Relaxed structures: Ta7Nb9

One point defect at a time was put into Ta7Nb9: Ta vacancy (site 2 of 3); Ta vacancy (site 3 of 3). The perfect cell has 32 atoms. Its lattice was held, and the atoms relaxed.

A neutral Ta vacancy (site 2 of 3) in Ta7Nb9 (Pm-3m), 32-atom cell, relaxed in r2SCAN:
{"group": "I4/mmm", "cell": {"a": 9.35, "c": 13.223}, "sites": [["Nb", "4e", 0, 0, 0.2448], ["Nb", "16n", 0, 0.2367, 0.3835], ["Nb", "16n", 0, 0.2547, 0.1293], ["Ta", "2a", 0, 0, 0], ["Ta", "4c", 0, 0.5, 0], ["Ta", "4d", 0, 0.5, 0.25], ["Ta", "8f", 0.25, 0.25, 0.25], ["Ta", "8h", 0.2394, 0.2394, 0]]}

A neutral Ta vacancy (site 2 of 3) in Ta7Nb9 (Pm-3m), 32-atom cell, relaxed in PBEsol:
{"group": "I4/mmm", "cell": {"a": 9.268, "c": 13.107}, "sites": [["Nb", "4e", 0, 0, 0.2442], ["Nb", "16n", 0, 0.237, 0.3825], ["Nb", "16n", 0, 0.2548, 0.1287], ["Ta", "2a", 0, 0, 0], ["Ta", "4c", 0, 0.5, 0], ["Ta", "4d", 0, 0.5, 0.25], ["Ta", "8f", 0.25, 0.25, 0.25], ["Ta", "8h", 0.2411, 0.2411, 0]]}

A neutral Ta vacancy (site 3 of 3) in Ta7Nb9 (Pm-3m), 32-atom cell, relaxed in r2SCAN:
{"group": "I4/mmm", "cell": {"a": 9.35, "c": 13.223}, "sites": [["Nb", "4c", 0, 0.5, 0], ["Nb", "16n", 0, 0.2342, 0.1182], ["Nb", "16n", 0, 0.2573, 0.3726], ["Ta", "2b", 0, 0, 0.5], ["Ta", "4d", 0, 0.5, 0.25], ["Ta", "4e", 0, 0, 0.2603], ["Ta", "8f", 0.25, 0.25, 0.25], ["Ta", "8h", 0.2422, 0.2422, 0.5]]}

A neutral Ta vacancy (site 3 of 3) in Ta7Nb9 (Pm-3m), 32-atom cell, relaxed in PBEsol:
{"group": "I4/mmm", "cell": {"a": 9.268, "c": 13.107}, "sites": [["Nb", "4c", 0, 0.5, 0], ["Nb", "16n", 0, 0.2355, 0.1184], ["Nb", "16n", 0, 0.2567, 0.3726], ["Ta", "2b", 0, 0, 0.5], ["Ta", "4d", 0, 0.5, 0.25], ["Ta", "4e", 0, 0, 0.2589], ["Ta", "8f", 0.25, 0.25, 0.25], ["Ta", "8h", 0.2428, 0.2428, 0.5]]}
